Relaxed structures from a DFT study of one Nb atom on free-standing monolayer 1H-MoS2 with one S vacancy in the upper face

They can include metastable forms and reference structures, such as a clean host or a free molecule. Learned potentials proposed many of the starting structures, and made any amorphous part.

A slab (Mo27NbS53, net moment 3 μB), relaxed in r2SCAN+rVV10:
81
Lattice="14.2758 8.2421 0 -14.2758 8.2421 0 0 0 17" pbc="T T F"
S -0.004 0.002 6.712
S 1.568 2.825 6.815
S -11.034 8.213 6.799
S -1.663 13.713 6.817
S 1.644 13.69 6.799
S -4.762 2.748 6.928
S -1.598 2.761 6.868
S 4.753 2.751 6.917
S -9.468 5.465 6.886
S -6.33 5.493 6.937
S -3.177 5.497 6.937
S -0.015 5.533 6.912
S 3.166 5.505 6.933
S 6.325 5.495 6.943
S 9.476 5.487 6.913
S 7.925 8.243 6.938
S 11.085 8.244 6.869
S -7.926 8.252 6.93
S -1.597 8.258 6.943
S 1.582 8.254 6.941
S -6.359 10.987 6.941
S -3.186 10.988 6.933
S -0.006 10.991 6.917
S 3.165 10.979 6.93
S 6.352 10.976 6.938
S -4.762 8.246 6.951
S 4.753 8.242 6.952
Mo -12.691 9.134 8.249
Mo 0.02 14.665 8.25
Mo -1.524 0.88 8.369
Mo -0.021 3.664 8.421
Mo -11.093 6.404 8.382
Mo 11.091 6.427 8.422
Mo -3.165 3.645 8.473
Mo 3.147 3.645 8.454
Mo -6.341 3.66 8.493
Mo 6.327 3.66 8.494
Mo -7.932 6.411 8.476
Mo -4.756 6.409 8.503
Mo -1.592 6.418 8.49
Mo 1.574 6.414 8.487
Mo 4.743 6.407 8.504
Mo 7.921 6.411 8.491
Mo -9.549 9.158 8.456
Mo -6.356 9.16 8.502
Mo -3.178 9.172 8.503
Mo -0.007 9.173 8.494
Mo 3.164 9.165 8.503
Mo 6.346 9.155 8.503
Mo 9.536 9.159 8.473
Mo -4.769 11.912 8.487
Mo -1.585 11.934 8.455
Mo 1.57 11.932 8.457
Mo 4.757 11.904 8.476
S 1.5 2.627 9.938
S -1.526 13.868 9.939
S -4.741 2.736 10.038
S -1.532 2.657 9.987
S 4.718 2.734 10.026
S -9.545 5.51 9.999
S -6.353 5.496 10.048
S -3.162 5.472 10.046
S -0.01 5.469 10.021
S 3.144 5.463 10.038
S 9.534 5.514 10.021
S -11.258 8.208 9.967
S -7.972 8.244 10.033
S 7.955 8.243 10.046
S 11.209 8.239 9.987
S -3.16 11.028 10.038
S -0.009 11.029 10.026
S 3.15 11.023 10.033
S 6.339 10.995 10.048
S 1.538 13.886 9.968
S 6.335 5.491 10.054
S -4.764 8.246 10.059
S 1.574 8.246 10.053
S 4.751 8.243 10.059
S -1.589 8.251 10.053
S -6.355 10.996 10.053
Nb -13.919 8.036 10.288

A slab (Mo27NbS53, net moment 3 μB), relaxed in r2SCAN+rVV10:
81
Lattice="14.2758 8.2421 0 -14.2758 8.2421 0 0 0 17" pbc="T T F"
S -0.001 -0.001 6.712
S -1.574 2.822 6.817
S 11.028 8.212 6.8
S -1.651 13.688 6.8
S 1.658 13.711 6.816
S -4.759 2.749 6.918
S 4.757 2.747 6.927
S 1.593 2.759 6.868
S -9.481 5.485 6.913
S -6.33 5.493 6.944
S -3.171 5.503 6.933
S 0.009 5.531 6.913
S 3.172 5.496 6.938
S 6.324 5.492 6.938
S 9.462 5.463 6.886
S -11.089 8.242 6.868
S -7.93 8.241 6.937
S -1.587 8.252 6.942
S 1.591 8.256 6.944
S 7.92 8.25 6.931
S -6.357 10.974 6.938
S -3.171 10.977 6.931
S 0.001 10.99 6.918
S 3.18 10.987 6.934
S 6.353 10.984 6.942
S -4.757 8.24 6.952
S 4.756 8.244 6.952
Mo -0.025 14.662 8.25
Mo 12.686 9.13 8.251
Mo 1.52 0.877 8.369
Mo 0.016 3.662 8.422
Mo -11.096 6.426 8.422
Mo 11.086 6.402 8.382
Mo -3.153 3.643 8.455
Mo 3.159 3.643 8.473
Mo -6.333 3.658 8.495
Mo 6.336 3.659 8.493
Mo -7.926 6.409 8.49
Mo -4.748 6.405 8.504
Mo -1.579 6.412 8.488
Mo 1.586 6.416 8.491
Mo 4.751 6.407 8.503
Mo 7.926 6.409 8.476
Mo -9.54 9.157 8.472
Mo -6.351 9.153 8.503
Mo -3.169 9.163 8.503
Mo 0.001 9.172 8.495
Mo 3.172 9.17 8.505
Mo 6.349 9.158 8.503
Mo 9.543 9.156 8.457
Mo -4.763 11.903 8.476
Mo -1.575 11.93 8.457
Mo 1.578 11.933 8.456
Mo 4.764 11.911 8.487
S -1.506 2.625 9.938
S 1.521 13.869 9.939
S -4.724 2.732 10.027
S 1.527 2.654 9.987
S 4.736 2.734 10.038
S -9.539 5.513 10.021
S -3.149 5.46 10.039
S 0.004 5.466 10.021
S 3.156 5.47 10.046
S 6.347 5.493 10.049
S 9.54 5.508 9.999
S -11.212 8.238 9.986
S -7.96 8.241 10.046
S 7.966 8.242 10.034
S 11.252 8.206 9.968
S -6.345 10.993 10.048
S -3.155 11.021 10.034
S 0.003 11.028 10.027
S 3.154 11.027 10.038
S -1.544 13.885 9.968
S -6.34 5.49 10.054
S -4.757 8.241 10.06
S -1.58 8.244 10.053
S 1.583 8.249 10.055
S 4.758 8.244 10.06
S 6.349 10.994 10.053
Nb -0.362 16.271 10.288

A slab (Mo27NbS53, net moment 3 μB), relaxed in r2SCAN+rVV10:
81
Lattice="14.2758 8.2421 0 -14.2758 8.2421 0 0 0 17" pbc="T T F"
S -0.001 0.017 6.712
S -1.598 2.844 6.8
S 1.596 2.844 6.8
S -11.045 8.21 6.817
S 11.043 8.21 6.816
S -4.761 2.763 6.918
S 4.759 2.763 6.918
S -9.492 5.485 6.914
S -6.337 5.507 6.943
S -3.185 5.516 6.932
S 3.183 5.516 6.932
S 6.335 5.507 6.943
S 9.49 5.485 6.914
S -0.001 5.574 6.888
S -7.925 8.253 6.934
S -1.594 8.277 6.94
S 1.592 8.277 6.94
S 7.923 8.253 6.934
S -6.355 10.994 6.944
S -3.174 11.006 6.939
S -0.001 11.008 6.929
S 3.172 11.006 6.939
S 6.352 10.994 6.944
S -1.594 13.742 6.869
S 1.592 13.742 6.869
S -4.762 8.259 6.953
S 4.76 8.259 6.953
Mo -1.566 0.949 8.25
Mo 1.564 0.949 8.25
Mo -0.001 3.697 8.384
Mo 11.111 6.414 8.422
Mo -0.001 14.746 8.37
Mo 3.162 14.656 8.423
Mo -6.335 3.672 8.496
Mo -3.158 3.658 8.458
Mo 3.156 3.658 8.458
Mo 6.333 3.672 8.496
Mo -7.934 6.42 8.488
Mo -4.757 6.422 8.504
Mo -1.588 6.432 8.478
Mo 1.586 6.432 8.478
Mo 4.755 6.422 8.504
Mo 7.932 6.42 8.488
Mo -9.545 9.167 8.456
Mo -6.356 9.169 8.505
Mo -3.174 9.183 8.505
Mo -0.001 9.184 8.495
Mo 3.172 9.183 8.505
Mo 6.354 9.169 8.505
Mo 9.543 9.167 8.456
Mo -4.764 11.918 8.492
Mo -1.576 11.943 8.474
Mo 1.574 11.943 8.474
Mo 4.762 11.919 8.492
S -11.25 8.251 9.939
S 11.248 8.25 9.939
S -4.729 2.742 10.027
S -1.482 2.653 9.969
S 1.48 2.653 9.97
S 4.727 2.742 10.027
S -9.545 5.522 10.022
S -3.155 5.48 10.035
S -0.001 5.484 10.001
S 3.153 5.48 10.035
S 9.543 5.522 10.022
S -7.973 8.256 10.039
S 7.971 8.256 10.039
S -3.16 11.032 10.047
S -0.001 11.033 10.039
S 3.158 11.032 10.047
S -1.537 13.852 9.987
S 1.534 13.852 9.987
S -6.348 5.505 10.054
S 6.346 5.505 10.054
S -4.762 8.258 10.061
S -1.585 8.257 10.05
S 1.582 8.257 10.05
S 4.759 8.258 10.061
S -6.353 11.005 10.055
S 6.351 11.005 10.055
Nb -0.001 0.435 10.288

A slab (Mo27NbS53, net moment 3 μB), relaxed in r2SCAN+rVV10:
81
Lattice="14.2758 8.2421 0 -14.2758 8.2421 0 0 0 17" pbc="T T F"
Nb 12.702 7.334 6.312
S 10.909 8.367 7.31
S -1.576 13.506 7.31
S 0.143 0.082 7.429
S -1.6 2.839 7.419
S 1.638 2.831 7.445
S -11.005 8.245 7.445
S 1.658 13.68 7.419
S -4.804 2.802 7.53
S 4.777 2.758 7.537
S -9.48 5.482 7.532
S 0.007 5.534 7.532
S 6.316 5.496 7.54
S 9.454 5.459 7.459
S 7.856 8.26 7.522
S -3.195 10.916 7.522
S 0.024 10.924 7.531
S -6.358 10.965 7.54
S -6.343 5.503 7.57
S -3.182 5.516 7.552
S 3.182 5.521 7.551
S -7.903 8.238 7.551
S -4.761 8.222 7.573
S -1.586 8.229 7.566
S 1.593 8.24 7.57
S 4.74 8.251 7.572
S 3.185 10.971 7.552
S 6.333 10.996 7.566
Mo 12.655 9.168 8.832
Mo -0.009 14.618 8.833
Mo 1.66 0.958 8.914
Mo 11.106 6.413 8.906
Mo 0.007 3.657 9.022
Mo -11.104 6.421 9.023
Mo 9.469 9.181 9.047
Mo -1.591 11.853 9.048
Mo -6.357 3.674 9.12
Mo -3.165 3.657 9.064
Mo 3.178 3.674 9.079
Mo 6.349 3.666 9.098
Mo -7.93 6.416 9.115
Mo -4.758 6.402 9.132
Mo -1.584 6.402 9.112
Mo 1.591 6.409 9.115
Mo 4.756 6.416 9.121
Mo 7.923 6.416 9.061
Mo -3.176 9.14 9.121
Mo 0.003 9.143 9.12
Mo -9.505 9.158 9.079
Mo -6.341 9.154 9.121
Mo 3.165 9.163 9.132
Mo 6.327 9.165 9.121
Mo -4.758 11.896 9.061
Mo 1.584 11.916 9.064
Mo 4.752 11.912 9.112
S -1.531 2.623 10.535
S 11.19 8.222 10.461
S -1.561 13.823 10.462
S 1.506 13.848 10.535
S 1.551 2.677 10.579
S 4.751 2.744 10.644
S 0.002 5.443 10.637
S -9.56 5.523 10.637
S 9.576 5.529 10.55
S -11.182 8.247 10.579
S 7.948 8.235 10.641
S -3.17 11.009 10.642
S -0.004 11.015 10.639
S 9.537 10.974 10.638
S -6.355 5.495 10.686
S -3.156 5.453 10.664
S 3.17 5.477 10.669
S 6.368 5.5 10.652
S -7.947 8.25 10.67
S -4.759 8.236 10.688
S -1.585 8.228 10.68
S 1.581 8.234 10.686
S 4.753 8.245 10.688
S -6.328 11.008 10.652
S 3.144 11.025 10.664
S 6.333 10.998 10.68

A slab (Mo27NbS53, net moment 3 μB), relaxed in r2SCAN+rVV10:
81
Lattice="14.2758 8.2421 0 -14.2758 8.2421 0 0 0 17" pbc="T T F"
Nb -0.001 14.626 6.152
S -1.699 13.671 7.539
S 1.697 13.671 7.538
S -0.001 0.036 7.622
S -11.075 8.273 7.644
S 11.073 8.273 7.644
S -4.77 2.759 7.72
S -1.617 2.764 7.652
S 1.614 2.764 7.652
S 4.767 2.759 7.72
S -9.475 5.494 7.696
S -6.333 5.496 7.732
S -3.179 5.498 7.724
S -0.001 5.502 7.705
S 3.176 5.498 7.724
S 6.331 5.496 7.733
S 9.473 5.494 7.696
S -7.918 8.249 7.721
S -4.764 8.236 7.737
S -1.595 8.234 7.72
S 1.592 8.234 7.72
S 4.762 8.236 7.737
S 7.916 8.249 7.722
S -6.352 10.988 7.729
S -3.195 10.963 7.707
S -0.001 10.964 7.685
S 3.192 10.963 7.707
S 6.35 10.987 7.729
Mo -0.001 14.646 9.092
Mo -1.569 0.916 9.151
Mo 1.566 0.916 9.151
Mo -0.001 3.635 9.223
Mo -11.1 6.442 9.195
Mo 11.098 6.442 9.195
Mo -1.583 11.902 9.224
Mo 1.58 11.902 9.224
Mo -6.344 3.666 9.287
Mo -3.165 3.655 9.264
Mo 3.163 3.655 9.264
Mo 6.342 3.666 9.287
Mo -7.926 6.416 9.276
Mo -4.754 6.407 9.294
Mo -1.585 6.403 9.274
Mo 1.583 6.403 9.274
Mo 4.752 6.407 9.294
Mo 7.923 6.416 9.276
Mo -9.525 9.163 9.256
Mo -6.347 9.16 9.29
Mo -3.174 9.156 9.282
Mo -0.001 9.156 9.262
Mo 3.172 9.156 9.282
Mo 6.345 9.16 9.29
Mo 9.523 9.163 9.256
Mo -4.757 11.912 9.266
Mo 4.754 11.912 9.265
S -1.54 13.822 10.71
S 1.537 13.822 10.71
S -4.743 2.738 10.829
S -1.537 2.668 10.779
S 1.534 2.668 10.779
S 4.741 2.738 10.829
S -9.552 5.522 10.8
S -6.349 5.497 10.846
S -3.157 5.475 10.838
S -0.001 5.454 10.809
S 3.155 5.475 10.838
S 6.347 5.497 10.846
S 9.55 5.522 10.8
S -11.196 8.244 10.765
S -7.954 8.247 10.835
S -4.756 8.245 10.848
S -1.579 8.241 10.83
S 1.577 8.241 10.831
S 4.754 8.245 10.848
S 7.952 8.247 10.835
S 11.194 8.244 10.765
S -6.336 11.001 10.839
S -3.152 11.014 10.816
S -0.001 11.015 10.795
S 3.15 11.014 10.815
S 6.334 11.001 10.839

A slab (Mo27NbS53, net moment 3 μB), relaxed in r2SCAN+rVV10:
81
Lattice="14.2758 8.2421 0 -14.2758 8.2421 0 0 0 17" pbc="T T F"
Nb 1.588 0.941 6.153
S 1.568 2.887 7.541
S -11.011 8.189 7.536
S -1.647 2.768 7.643
S 14.224 8.235 7.621
S 1.553 13.708 7.645
S 4.759 2.771 7.684
S -6.361 5.501 7.727
S -3.205 5.515 7.72
S -0.041 5.543 7.696
S 3.164 5.537 7.707
S 6.327 5.516 7.719
S 9.491 5.502 7.704
S -7.919 8.248 7.706
S -4.772 8.253 7.735
S -1.614 8.263 7.731
S 1.564 8.26 7.728
S 4.741 8.259 7.736
S 7.905 8.255 7.723
S 11.054 8.269 7.65
S -6.355 10.998 7.72
S -3.193 10.995 7.723
S -0.025 10.986 7.72
S 3.153 10.985 7.721
S 6.329 10.989 7.731
S 9.481 11.003 7.718
S -1.605 13.715 7.653
S 4.76 13.711 7.695
Mo 1.572 0.929 9.091
Mo 12.676 9.151 9.149
Mo -0.049 3.662 9.195
Mo 3.158 3.672 9.225
Mo 11.107 6.435 9.222
Mo -9.537 9.175 9.224
Mo 3.127 14.644 9.196
Mo -0.029 14.681 9.153
Mo -3.194 3.665 9.253
Mo 6.326 3.675 9.262
Mo -7.959 6.421 9.265
Mo -4.781 6.419 9.289
Mo -1.614 6.424 9.275
Mo 1.562 6.416 9.265
Mo 4.74 6.423 9.281
Mo 7.918 6.424 9.273
Mo -6.363 9.169 9.281
Mo -3.193 9.175 9.292
Mo -0.024 9.169 9.287
Mo 3.149 9.169 9.29
Mo 6.33 9.166 9.292
Mo 9.508 9.165 9.262
Mo -4.773 11.922 9.273
Mo -1.603 11.927 9.264
Mo 1.558 11.92 9.255
Mo 4.737 11.908 9.275
Mo 7.909 11.913 9.285
S 1.516 2.674 10.709
S -11.221 8.251 10.71
S -4.763 2.748 10.827
S -1.564 2.678 10.763
S 4.717 2.746 10.795
S -6.379 5.508 10.837
S -3.186 5.484 10.833
S -0.027 5.463 10.799
S 3.142 5.475 10.816
S 6.33 5.499 10.83
S 9.532 5.526 10.808
S -1.607 8.249 10.845
S 1.561 8.239 10.838
S 4.738 8.249 10.847
S 7.935 8.249 10.836
S 11.176 8.248 10.778
S -7.984 8.259 10.815
S -4.783 8.254 10.846
S -6.368 11.008 10.83
S -3.184 11.024 10.837
S -0.021 11.019 10.829
S 3.137 11.017 10.834
S 6.322 11.002 10.844
S -1.564 13.832 10.778
S 1.519 13.826 10.765
S 4.698 13.763 10.799

A slab (Mo27NbS53, net moment 5 μB), relaxed in r2SCAN+rVV10:
81
Lattice="14.2758 8.2421 0 -14.2758 8.2421 0 0 0 17" pbc="T T F"
S 0.027 0.102 5.83
S -1.573 13.712 5.937
S -1.592 2.773 5.979
S 1.638 2.788 5.976
S 0.028 5.532 6.038
S 11.122 8.235 6.017
S -11.069 8.272 6.007
S -3.217 10.978 5.998
S 0.057 10.981 6.042
S 1.637 13.722 5.983
S -4.747 2.748 6.081
S 4.79 2.772 6.066
S -9.503 5.523 6.086
S -6.334 5.5 6.091
S -3.164 5.507 6.061
S 3.211 5.529 6.071
S 6.379 5.526 6.089
S 9.568 5.534 6.067
S -4.76 8.242 6.068
S -7.915 8.256 6.076
S -1.56 8.257 6.055
S 1.608 8.267 6.084
S 4.786 8.271 6.107
S 7.959 8.264 6.097
S -6.338 11.01 6.071
S 3.197 11.009 6.095
S 6.361 11.007 6.108
Nb 0.011 14.781 7.412
Mo -1.504 0.919 7.474
Mo 1.561 0.94 7.473
Mo 0.022 3.658 7.543
Mo -1.585 11.88 7.508
Mo -3.14 3.664 7.604
Mo 3.188 3.678 7.602
Mo 6.366 3.686 7.633
Mo -7.919 6.433 7.644
Mo -4.74 6.419 7.633
Mo -1.566 6.418 7.607
Mo 1.608 6.423 7.622
Mo 4.786 6.43 7.649
Mo 7.98 6.432 7.641
Mo -11.128 6.469 7.595
Mo -9.515 9.182 7.614
Mo -6.333 9.176 7.63
Mo -3.161 9.168 7.598
Mo 0.004 9.173 7.627
Mo 9.577 9.158 7.628
Mo -4.73 11.93 7.603
Mo 1.599 11.937 7.627
Mo -3.047 14.654 7.586
Mo -6.318 3.674 7.652
Mo 3.187 9.185 7.656
Mo 6.377 9.177 7.664
Mo 4.766 11.936 7.655
S -1.502 2.679 9.098
S 1.549 2.694 9.099
S 0.016 5.466 9.142
S 11.308 8.223 9.11
S -11.207 8.296 9.114
S -3.143 11.026 9.133
S -4.7 2.746 9.186
S 4.761 2.766 9.174
S -6.323 5.514 9.2
S -3.136 5.488 9.171
S 3.182 5.491 9.182
S 6.387 5.512 9.198
S -9.541 5.553 9.18
S -1.585 8.243 9.166
S 1.589 8.248 9.187
S -7.934 8.273 9.188
S -4.735 8.263 9.178
S 4.779 8.259 9.212
S 7.997 8.254 9.205
S -6.314 11.019 9.177
S 0.016 11.048 9.223
S 3.174 11.028 9.205
S 6.365 11.017 9.213
S -4.647 13.764 9.155
S 1.515 13.823 9.232
Mo -0.822 13.332 9.555
S -1.964 14.082 11.17

A slab (Mo27NbS53, net moment 3 μB), relaxed in r2SCAN+rVV10:
81
Lattice="14.2758 8.2421 0 -14.2758 8.2421 0 0 0 17" pbc="T T F"
S -0.002 0.135 6.829
S -1.615 2.937 6.803
S 1.591 2.988 6.768
S 9.233 5.343 6.948
S -0.019 5.671 6.904
S -1.93 13.598 6.899
S 5.008 13.584 6.932
S 1.857 13.668 6.907
S -6.268 5.432 7.019
S 6.239 5.45 7.017
S -3.186 5.55 6.97
S 3.16 5.582 6.957
S -11.133 8.16 7
S -7.976 8.186 7.024
S -4.821 8.227 7.013
S 7.966 8.186 7.043
S -1.624 8.328 6.978
S 1.587 8.34 6.974
S 4.79 8.252 7.013
S -9.57 10.938 6.989
S -6.47 10.9 7.022
S 6.445 10.9 7.025
S 9.558 10.912 7.012
S -3.296 10.951 7.027
S 3.24 10.983 7.017
S -0.031 11.083 6.998
S 11.163 8.135 7.053
Mo 1.494 1.296 8.348
Mo -1.459 1.249 8.394
Mo -0.012 3.826 8.419
Mo -3.139 3.705 8.512
Mo 3.125 3.729 8.489
Mo -1.596 6.488 8.51
Mo 1.564 6.497 8.503
Mo -9.588 9.112 8.547
Mo -0.02 9.233 8.533
Mo 1.622 11.911 8.544
Mo 3.536 14.398 8.541
Nb -1.221 15.131 8.549
Mo 1.26 15.301 8.477
Mo 6.237 3.61 8.576
Mo -7.847 6.336 8.581
Mo 7.806 6.334 8.591
Mo -4.739 6.404 8.567
Mo 4.706 6.425 8.562
Mo -6.422 9.096 8.59
Mo -3.241 9.145 8.563
Mo 6.395 9.104 8.594
Mo 9.587 9.092 8.578
Mo 3.197 9.171 8.557
Mo -4.931 11.823 8.589
Mo 4.89 11.834 8.58
Mo 8.01 11.841 8.584
Mo -1.694 11.874 8.562
Mo -3.58 14.391 8.571
S 1.49 2.883 10.043
S -0.012 5.589 10.045
S -11.402 8.207 9.978
S 11.406 8.195 10.009
S -4.654 2.693 10.113
S 4.628 2.705 10.095
S -1.491 2.875 10.063
S -6.257 5.44 10.141
S 6.211 5.447 10.141
S -3.13 5.517 10.091
S 3.102 5.531 10.081
S -8.019 8.187 10.132
S -4.798 8.215 10.138
S 4.756 8.238 10.134
S 7.986 8.185 10.143
S -1.596 8.289 10.091
S 1.565 8.298 10.086
S -3.271 10.938 10.117
S 3.209 10.98 10.104
S -0.019 11.053 10.091
S 1.764 13.687 10.134
S 9.252 5.352 10.228
S -6.484 10.904 10.154
S 6.442 10.911 10.155
S -1.882 13.588 10.232
S 4.966 13.604 10.21

A slab (Mo27NbS53, net moment 3 μB), relaxed in r2SCAN+rVV10:
81
Lattice="14.2758 8.2421 0 -14.2758 8.2421 0 0 0 17" pbc="T T F"
S -2.237 13.185 6.51
S 11.247 8.154 6.944
S 0.234 0.388 7.013
S -1.57 2.866 7.081
S 1.684 2.959 7.143
S 9.205 5.341 7.061
S 7.911 8.209 7.148
S 0.032 10.929 7.117
S -4.738 2.742 7.152
S -9.472 5.483 7.217
S -6.337 5.484 7.249
S -3.185 5.506 7.233
S 6.246 5.454 7.249
S 0.004 5.561 7.219
S -1.628 8.215 7.229
S 1.589 8.248 7.217
S 4.751 8.248 7.218
S -3.34 10.777 7.17
S 3.164 11.016 7.212
S 6.349 10.986 7.201
S 3.179 5.557 7.254
S -7.958 8.227 7.31
S -4.823 8.183 7.281
S -11.017 8.263 7.269
S -6.46 10.892 7.264
S -9.531 10.978 7.308
S 1.433 13.88 7.394
Nb -0.947 14.879 7.409
Mo -3.412 14.475 8.443
Mo -1.441 1.047 8.531
Mo -1.658 11.816 8.519
Mo 9.584 9.102 8.62
Mo 1.669 1.173 8.712
Mo -3.141 3.635 8.73
Mo 0.021 3.707 8.731
Mo 7.871 6.379 8.735
Mo -0.024 9.162 8.745
Mo 6.366 9.151 8.74
Mo -4.852 11.844 8.733
Mo 6.309 3.648 8.847
Mo 3.185 3.751 8.829
Mo -7.919 6.371 8.829
Mo -4.762 6.367 8.825
Mo -1.595 6.408 8.792
Mo 4.74 6.447 8.814
Mo 1.582 6.45 8.799
Mo -3.222 9.093 8.808
Mo 3.173 9.18 8.769
Mo 1.541 11.88 8.763
Mo 4.771 11.904 8.776
Mo 7.959 11.864 8.752
Mo 3.277 14.588 8.828
Mo -6.379 9.108 8.864
Mo -9.53 9.152 8.875
Mo 0.701 15.373 9.235
S -1.426 13.932 9.636
S 11.257 8.116 10.012
S 8.024 8.242 10.24
S 9.575 10.871 10.245
S -3.156 11.029 10.238
S -0.1 11.039 10.233
S -4.762 13.711 10.249
S -1.518 2.657 10.262
S -3.151 5.425 10.343
S -0.008 5.502 10.336
S -1.582 8.241 10.345
S 1.567 8.294 10.331
S 4.78 8.294 10.335
S 3.148 10.993 10.316
S 6.375 10.957 10.311
S 1.563 2.84 10.364
S 4.73 2.765 10.417
S -6.322 5.412 10.364
S 6.335 5.522 10.364
S 3.161 5.572 10.389
S -11.266 8.218 10.355
S -7.958 8.193 10.425
S -4.767 8.191 10.405
S -6.356 10.972 10.384
S 4.814 13.683 10.393
S 1.703 13.65 10.49

A slab (Mo27NbS53, net moment 3 μB), relaxed in r2SCAN+rVV10:
81
Lattice="14.2758 8.2421 0 -14.2758 8.2421 0 0 0 17" pbc="T T F"
S -1.629 13.196 5.785
Nb -1.466 14.504 7.509
S -0.003 16.48 7.921
S -1.598 2.735 7.977
S 1.61 2.732 7.998
S -6.346 5.51 8.035
S -3.174 5.504 8.031
S 0.002 5.505 8.026
S 7.921 8.224 8.048
S 11.154 8.169 7.951
S -11.099 8.257 8.01
S 6.332 10.99 8.038
S 9.514 10.984 8.022
S 4.739 13.742 8.032
S 4.767 2.756 8.058
S 3.175 5.498 8.051
S 6.352 5.495 8.071
S 4.75 8.243 8.059
S -7.932 8.258 8.051
S -4.75 8.273 8.059
S -1.589 8.271 8.053
S 1.574 8.266 8.055
S -6.336 11 8.079
S 3.143 11.003 8.061
S -3.143 11.062 8.084
S -0.035 11.056 8.074
S -4.732 13.725 8.093
S 1.464 13.748 8.077
Mo -1.546 0.894 9.497
Mo 0 3.63 9.545
Mo -12.732 9.123 9.52
Mo -3.164 3.647 9.566
Mo -6.345 3.666 9.579
Mo 3.162 3.651 9.597
Mo 6.341 3.665 9.628
Mo -7.941 6.417 9.591
Mo -4.754 6.418 9.595
Mo -1.587 6.413 9.59
Mo 1.58 6.414 9.597
Mo 4.753 6.41 9.616
Mo 7.936 6.413 9.633
Mo 9.535 9.144 9.567
Mo -9.535 9.163 9.601
Mo -6.348 9.163 9.619
Mo -3.16 9.188 9.621
Mo -0.012 9.186 9.616
Mo 3.165 9.169 9.613
Mo 6.348 9.162 9.602
Mo -4.749 11.917 9.642
Mo 1.564 11.924 9.629
Mo 4.748 11.916 9.597
Mo -1.572 12.009 9.632
Mo 3.142 14.667 9.58
Mo 11.103 6.427 9.673
Mo 0.05 14.785 9.705
S -1.54 2.673 11.093
S 1.531 2.669 11.112
S -9.536 5.515 11.139
S -6.346 5.495 11.141
S -3.164 5.474 11.138
S -0.006 5.46 11.126
S -11.198 8.246 11.123
S 11.188 8.29 11.132
S 6.347 11.003 11.146
S 9.525 10.976 11.121
S 4.737 2.743 11.168
S 3.152 5.484 11.16
S 6.335 5.501 11.181
S 9.506 5.49 11.215
S -7.952 8.237 11.161
S -4.75 8.246 11.165
S -1.584 8.241 11.162
S 1.575 8.247 11.162
S 4.76 8.251 11.165
S 7.961 8.265 11.155
S -6.348 10.984 11.185
S -3.132 11.029 11.182
S -0.024 11.025 11.184
S 3.171 11.003 11.169
S 1.6 13.781 11.191
S -1.542 13.85 11.197

A slab (Mo27NbS53, net moment 5 μB), relaxed in r2SCAN+rVV10:
81
Lattice="14.2758 8.2421 0 -14.2758 8.2421 0 0 0 17" pbc="T T F"
S -0.013 16.473 6.712
S 1.559 2.812 6.816
S -11.043 8.201 6.8
S -1.672 13.7 6.816
S 1.636 13.677 6.8
S -1.607 2.749 6.868
S 4.744 2.738 6.917
S -6.339 5.481 6.938
S -3.186 5.485 6.937
S -0.024 5.52 6.912
S 3.157 5.493 6.933
S 6.316 5.483 6.943
S 9.467 5.474 6.913
S -7.935 8.239 6.93
S -1.606 8.245 6.943
S 1.573 8.241 6.941
S 7.916 8.231 6.938
S 11.075 8.231 6.868
S -6.367 10.973 6.941
S -3.195 10.976 6.933
S -0.015 10.978 6.917
S 3.157 10.966 6.931
S 6.343 10.964 6.938
S 9.504 10.978 6.927
S 4.798 13.695 6.887
S -4.771 8.233 6.952
S 4.744 8.229 6.952
Mo -12.7 9.121 8.25
Mo 0.011 14.652 8.25
Mo -0.03 3.651 8.421
Mo 11.082 6.414 8.422
Mo 12.742 9.109 8.369
Mo 3.174 14.633 8.383
Mo -3.174 3.632 8.472
Mo 3.138 3.633 8.454
Mo 6.318 3.647 8.494
Mo -7.941 6.398 8.477
Mo -4.765 6.396 8.503
Mo -1.601 6.405 8.49
Mo 1.565 6.401 8.486
Mo 4.734 6.394 8.503
Mo 7.912 6.398 8.49
Mo -9.558 9.145 8.457
Mo -6.364 9.148 8.502
Mo 6.337 9.143 8.503
Mo 9.527 9.146 8.473
Mo -3.187 9.159 8.503
Mo -0.015 9.161 8.494
Mo 3.155 9.152 8.502
Mo -4.778 11.9 8.487
Mo -1.593 11.921 8.455
Mo 1.561 11.919 8.457
Mo 4.748 11.892 8.477
Mo 7.925 11.89 8.494
S 1.492 2.615 9.939
S -1.536 13.856 9.939
S -1.541 2.644 9.986
S 4.71 2.721 10.026
S -6.362 5.483 10.049
S -3.171 5.459 10.045
S -0.019 5.456 10.02
S 3.135 5.45 10.037
S 9.525 5.502 10.021
S -11.266 8.195 9.969
S -7.981 8.231 10.033
S 7.946 8.23 10.046
S 11.199 8.227 9.986
S -3.169 11.015 10.037
S -0.018 11.016 10.026
S 3.141 11.01 10.034
S 6.331 10.982 10.049
S 9.526 10.966 10.038
S 4.721 13.74 10
S 1.529 13.872 9.969
S 6.326 5.479 10.053
S -4.773 8.234 10.059
S -1.598 8.238 10.053
S 1.565 8.233 10.052
S 4.743 8.23 10.059
S -6.363 10.984 10.052
Nb 0.349 16.264 10.288
